Relaxed structures: Pnnm RuP2(101) on Pnnm FeP2(101)

1 cell of RuP2(101) on 1 of FeP2(101), with [10-1] along [10-1]; the film is strained by −4.3% and −4.6% in the plane and +1.2% along its normal. The learned potential PET-MAD placed the film on the substrate, for up to three pairs of terminations. DFT then relaxed up to 6 Å on each side of the interface, with the rest of the substrate held and the rest of the film rigid, and the same atoms of each slab alone.

The interface (20 Fe, 76 P and 18 Ru atoms), relaxed in r2SCAN+rVV10:
114
Lattice="5.6158 0 0 0 5.6211 0 0 0 60.48" pbc="T T F"
P 5.399 3.595 7.848
P 2.589 4.847 7.846
Fe 3.391 2.865 8.193
Fe 0.584 5.574 8.19
P 4.145 0.76 8.33
P 1.336 2.056 8.33
P 4.111 3.536 10.088
P 1.305 4.899 10.085
Fe 4.841 0.008 10.495
Fe 2.03 2.805 10.494
P 2.793 0.748 10.874
P 5.598 2.064 10.875
P 2.808 3.545 12.433
P 0 4.886 12.433
Fe 3.544 0 12.838
Fe 0.736 2.811 12.838
P 1.471 0.735 13.244
P 4.279 2.076 13.244
P 1.499 3.545 14.807
P 4.307 4.886 14.807
Fe 2.235 0 15.212
Fe 5.043 2.811 15.212
P 0.163 0.735 15.618
P 2.971 2.076 15.618
P 0.191 3.545 17.181
P 2.999 4.886 17.181
Fe 0.927 0 17.586
Fe 3.735 2.811 17.586
P 4.47 0.735 17.992
P 1.662 2.076 17.992
P 4.498 3.545 19.555
P 1.69 4.886 19.555
Fe 5.234 0 19.96
Fe 2.426 2.811 19.96
P 3.162 0.735 20.366
P 0.354 2.076 20.366
P 3.19 3.545 21.929
P 0.382 4.886 21.929
Fe 3.925 0 22.334
Fe 1.117 2.811 22.334
P 1.853 0.735 22.74
P 4.661 2.076 22.74
P 1.881 3.545 24.303
P 4.689 4.886 24.303
Fe 2.617 0 24.708
Fe 5.425 2.811 24.708
P 0.549 0.737 25.112
P 3.357 2.073 25.113
P 0.576 3.548 26.673
P 3.383 4.883 26.673
Fe 4.122 2.811 27.083
Fe 1.314 5.62 27.083
P 4.862 0.735 27.485
P 2.054 2.075 27.485
P 4.894 3.549 29.048
P 2.086 4.882 29.048
Fe 0.018 0.007 29.462
Fe 2.827 2.802 29.462
P 3.553 0.742 29.834
P 0.745 2.068 29.834
P 3.619 3.51 31.436
P 0.811 4.92 31.436
Ru 4.304 0.004 31.932
Ru 1.497 2.806 31.933
P 2.168 0.699 32.381
P 4.976 2.111 32.381
P 2.268 3.514 34.026
P 5.076 4.917 34.026
Ru 0.132 2.811 34.489
Ru 2.941 5.62 34.488
P 0.808 0.704 34.943
P 3.615 2.106 34.942
P 0.902 3.506 36.599
P 3.716 4.926 36.598
Ru 1.587 0.001 37.049
Ru 4.391 2.809 37.05
P 5.071 0.691 37.499
P 2.26 2.12 37.498
P 5.155 3.506 39.144
P 2.354 4.926 39.142
Ru 0.224 0.001 39.593
Ru 3.029 2.809 39.594
P 3.709 0.691 40.044
P 0.897 2.12 40.042
P 3.793 3.506 41.688
P 0.992 4.926 41.687
Ru 4.478 0.001 42.138
Ru 1.666 2.809 42.139
P 2.346 0.691 42.589
P 5.151 2.12 42.587
P 2.431 3.506 44.233
P 5.245 4.926 44.232
Ru 3.116 0.001 44.682
Ru 0.304 2.809 44.683
P 0.984 0.691 45.133
P 3.788 2.12 45.131
P 1.069 3.506 46.777
P 3.883 4.926 46.776
Ru 1.753 0.001 47.227
Ru 4.557 2.809 47.228
P 5.238 0.691 47.678
P 2.426 2.12 47.676
P 5.296 3.513 49.323
P 2.493 4.918 49.322
Ru 3.18 2.814 49.738
Ru 0.374 5.617 49.739
P 3.858 0.702 50.204
P 1.048 2.109 50.203
P 3.846 3.535 52.043
P 1.042 4.899 52.039
Ru 4.548 0.055 52.194
Ru 1.736 2.758 52.196
P 2.473 0.702 52.762
P 5.279 2.112 52.77

The strained slab of Pnnm RuP2(101) alone (36 P and 18 Ru atoms), relaxed in r2SCAN+rVV10:
54
Lattice="5.6158 0 0 0 5.6211 0 0 0 34.56" pbc="T T F"
P 3.794 3.479 6.531
P 0.991 4.946 6.508
Ru 1.725 2.859 7.136
Ru 4.537 5.564 7.13
P 2.375 0.694 7.399
P 5.18 2.106 7.411
P 2.364 3.498 9.158
P 5.173 4.925 9.153
Ru 0.215 2.804 9.652
Ru 3.025 5.618 9.653
P 0.905 0.707 10.083
P 3.711 2.094 10.085
P 0.986 3.501 11.741
P 3.8 4.922 11.74
Ru 4.475 2.804 12.191
Ru 1.671 5.617 12.191
P 5.155 0.686 12.641
P 2.343 2.116 12.639
P 5.239 3.501 14.285
P 2.438 4.922 14.284
Ru 3.112 2.804 14.736
Ru 0.308 5.617 14.735
P 3.793 0.686 15.186
P 0.981 2.116 15.184
P 3.877 3.501 16.83
P 1.075 4.922 16.829
Ru 1.75 2.804 17.28
Ru 4.562 5.617 17.28
P 2.43 0.686 17.73
P 5.234 2.116 17.728
P 2.515 3.501 19.374
P 5.329 4.922 19.373
Ru 0.388 2.804 19.825
Ru 3.199 5.617 19.824
P 1.068 0.686 20.275
P 3.872 2.116 20.273
P 1.152 3.501 21.919
P 3.967 4.922 21.918
Ru 4.641 2.804 22.369
Ru 1.837 5.617 22.369
P 5.321 0.686 22.819
P 2.51 2.116 22.817
P 5.38 3.508 24.465
P 2.576 4.913 24.464
Ru 3.264 2.81 24.88
Ru 0.458 5.612 24.881
P 3.941 0.698 25.346
P 1.132 2.104 25.344
P 3.93 3.53 27.185
P 1.126 4.894 27.181
Ru 4.632 0.05 27.336
Ru 1.82 2.753 27.338
P 2.556 0.697 27.904
P 5.363 2.107 27.912
